Relaxed crystal structures

RbW3O9 (P6/mmm), relaxed in r2SCAN:
{"group": "P6/mmm", "cell": {"a": 7.39, "c": 3.811}, "sites": [["Rb", "1a", 0, 0, 0], ["W", "3g", 0.5, 0, 0.5], ["O", "3f", 0.5, 0, 0], ["O", "6m", 0.211, 0.422, 0.5]]}

NaW3O9 (P-3m1), relaxed in r2SCAN:
{"group": "P-3m1", "cell": {"a": 5.401, "c": 6.619}, "sites": [["Na", "1a", 0, 0, 0], ["W", "1b", 0, 0, 0.5], ["W", "2d", "1/3", "2/3", 0.1703], ["O", "3e", 0.5, 0, 0], ["O", "6i", 0.165, 0.33, 0.3302]]}

LiW3O9 (P4/mmm), relaxed in r2SCAN:
{"group": "P4/mmm", "cell": {"a": 3.843, "c": 11.405}, "sites": [["Li", "1a", 0, 0, 0], ["W", "1c", 0.5, 0.5, 0], ["W", "2h", 0.5, 0.5, 0.335], ["O", "2f", 0, 0.5, 0], ["O", "2h", 0.5, 0.5, 0.1636], ["O", "4i", 0, 0.5, 0.3319], ["O", "1d", 0.5, 0.5, 0.5]]}

CuW3O9 (P4/mmm), relaxed in r2SCAN:
{"group": "P4/mmm", "cell": {"a": 3.893, "c": 11.386}, "sites": [["Cu", "1a", 0, 0, 0], ["W", "1c", 0.5, 0.5, 0], ["W", "2h", 0.5, 0.5, 0.3353], ["O", "2f", 0, 0.5, 0], ["O", "2h", 0.5, 0.5, 0.163], ["O", "4i", 0, 0.5, 0.3316], ["O", "1d", 0.5, 0.5, 0.5]]}

LiW4O8 (P-4), relaxed in r2SCAN:
{"group": "P-4", "cell": {"a": 7.153, "c": 2.659}, "sites": [["Li", "1a", 0, 0, 0], ["W", "4h", 0.2557, 0.2549, 0.7479], ["O", "4h", 0.9709, 0.2451, 0.7503], ["O", "4h", 0.5275, 0.2515, 0.7505]]}

Ti2NbW3O7 (P4mm), relaxed in r2SCAN:
{"group": "P4mm", "cell": {"a": 4.111, "c": 8.552}, "sites": [["W", "2c", 0.5, 0, 0], ["O", "1a", 0, 0, -0.0061], ["W", "1b", 0.5, 0.5, 0.2043], ["O", "2c", 0.5, 0, 0.2495], ["Ti", "2c", 0.5, 0, 0.5081], ["O", "1a", 0, 0, 0.5042], ["O", "1b", 0.5, 0.5, 0.4447], ["Nb", "1b", 0.5, 0.5, 0.7588], ["O", "2c", 0.5, 0, 0.7546]]}

Pb2NbW2O8 (Pmmm), relaxed in r2SCAN:
{"group": "Pmmm", "cell": {"a": 3.918, "b": 3.958, "c": 11.822}, "sites": [["Nb", "1a", 0, 0, 0], ["O", "1e", 0, 0.5, 0], ["O", "2q", 0, 0, 0.1668], ["W", "2q", 0, 0, 0.3431], ["O", "2s", 0.5, 0, 0.3316], ["O", "2r", 0, 0.5, 0.3317], ["O", "1c", 0, 0, 0.5], ["Pb", "2t", 0.5, 0.5, 0.1723]]}

KW3O9 (P6/mmm), relaxed in r2SCAN:
{"group": "P6/mmm", "cell": {"a": 7.384, "c": 3.808}, "sites": [["K", "1a", 0, 0, 0], ["W", "3g", 0.5, 0, 0.5], ["O", "3f", 0.5, 0, 0], ["O", "6m", 0.2106, 0.4212, 0.5]]}

NaW4O8 (I4/m), relaxed in r2SCAN:
{"group": "I4/m", "cell": {"a": 10.069, "c": 2.87}, "sites": [["Na", "2a", 0, 0, 0], ["W", "8h", 0.334, 0.1837, 0], ["O", "8h", 0.1231, 0.1778, 0], ["O", "8h", 0.5411, 0.166, 0]]}
